Relaxed crystal structures

SrAgAsS3 (P213), relaxed in r2SCAN:
{"group": "P2_13", "cell": {"a": 8.822}, "sites": [["Sr", "4a", 0.5734, 0.5734, 0.5734], ["Ag", "4a", 0.9626, 0.9626, 0.9626], ["As", "4a", 0.2801, 0.2801, 0.2801], ["S", "12b", 0.0325, 0.2548, 0.348]]}

SrAgAsS3 (Pmn21), relaxed in r2SCAN:
{"group": "Pmn2_1", "cell": {"a": 8.328, "b": 8.291, "c": 8.836}, "sites": [["Sr", "2a", 0, 0.0757, 0.99], ["Sr", "2a", 0, 0.4443, 0.6909], ["As", "2a", 0, 0.9632, 0.5905], ["As", "2a", 0, 0.477, 0.1513], ["Ag", "4b", 0.2482, 0.2804, 0.4324], ["S", "2a", 0, 0.2437, 0.2816], ["S", "2a", 0, 0.7862, 0.7893], ["S", "4b", 0.2084, 0.1151, 0.674], ["S", "4b", 0.2937, 0.5827, 0.4918]]}

CaAgAsS3 (P213), relaxed in r2SCAN:
{"group": "P2_13", "cell": {"a": 8.516}, "sites": [["Ca", "4a", 0.5824, 0.5824, 0.5824], ["Ag", "4a", 0.9634, 0.9634, 0.9634], ["As", "4a", 0.2747, 0.2747, 0.2747], ["S", "12b", 0.0198, 0.2405, 0.3479]]}

AgMgAsS3 (P213), relaxed in r2SCAN:
{"group": "P2_13", "cell": {"a": 8.112}, "sites": [["Mg", "4a", 0.5952, 0.5952, 0.5952], ["Ag", "4a", 0.9616, 0.9616, 0.9616], ["As", "4a", 0.2702, 0.2702, 0.2702], ["S", "12b", 0.0048, 0.2222, 0.3453]]}

Ca3Ag4ZnAs4S12 (R3), relaxed in r2SCAN:
{"group": "R3", "cell": {"a": 11.98, "c": 14.682}, "sites": [["Zn", "3a", 0, 0, 0.6692], ["Ca", "9b", 0.7751, 0.0526, 0.1397], ["Ag", "3a", 0, 0, 0.9583], ["Ag", "9b", 0.5116, 0.541, 0.0148], ["As", "3a", 0, 0, 0.2747], ["As", "9b", 0.9987, 0.4755, 0.2359], ["S", "9b", 0.8162, 0.8519, 0.2027], ["S", "9b", 0.7919, 0.8465, 0.6999], ["S", "9b", 0.0141, 0.8003, 0.9554], ["S", "9b", 0.0298, 0.8244, 0.4788]]}

Ag3AsS3 (P213), relaxed in r2SCAN:
{"group": "P2_13", "cell": {"a": 8.756}, "sites": [["Ag", "4a", 0.4644, 0.4644, 0.4644], ["Ag", "4a", 0.6561, 0.6561, 0.6561], ["Ag", "4a", 0.9657, 0.9657, 0.9657], ["As", "4a", 0.2762, 0.2762, 0.2762], ["S", "12b", 0.0307, 0.2481, 0.3524]]}

Ca3Ag6As4S12 (R3), relaxed in r2SCAN:
{"group": "R3", "cell": {"a": 12.218, "c": 14.636}, "sites": [["Ag", "3a", 0, 0, 0.466], ["Ag", "3a", 0, 0, 0.6697], ["Ca", "9b", 0.7822, 0.058, 0.1399], ["Ag", "3a", 0, 0, 0.9572], ["Ag", "9b", 0.5197, 0.5426, 0.0127], ["As", "3a", 0, 0, 0.2737], ["As", "9b", 0.9853, 0.4672, 0.2399], ["S", "9b", 0.8187, 0.8572, 0.2043], ["S", "9b", 0.7735, 0.8368, 0.6995], ["S", "9b", 0.018, 0.8057, 0.9555], ["S", "9b", 0.0374, 0.8154, 0.478]]}

Ca4Ag4BAs3S12 (R3), relaxed in r2SCAN:
{"group": "R3", "cell": {"a": 11.894, "c": 14.898}, "sites": [["Ca", "3a", 0, 0, 0.5824], ["Ca", "9b", 0.7773, 0.0615, 0.1278], ["Ag", "3a", 0, 0, 0.9557], ["Ag", "9b", 0.5065, 0.5621, 0.0034], ["B", "3a", 0, 0, 0.1971], ["As", "9b", 0.9842, 0.4632, 0.2299], ["S", "9b", 0.8318, 0.8667, 0.1894], ["S", "9b", 0.7787, 0.8272, 0.6847], ["S", "9b", 0.0194, 0.8018, 0.9485], ["S", "9b", 0.0369, 0.8264, 0.4728]]}

BaAgAsS3 (P213), relaxed in r2SCAN:
{"group": "P2_13", "cell": {"a": 9.104}, "sites": [["Ba", "4a", 0.5453, 0.5453, 0.5453], ["Ag", "4a", 0.9727, 0.9727, 0.9727], ["As", "4a", 0.2849, 0.2849, 0.2849], ["S", "12b", 0.0414, 0.2806, 0.3361]]}
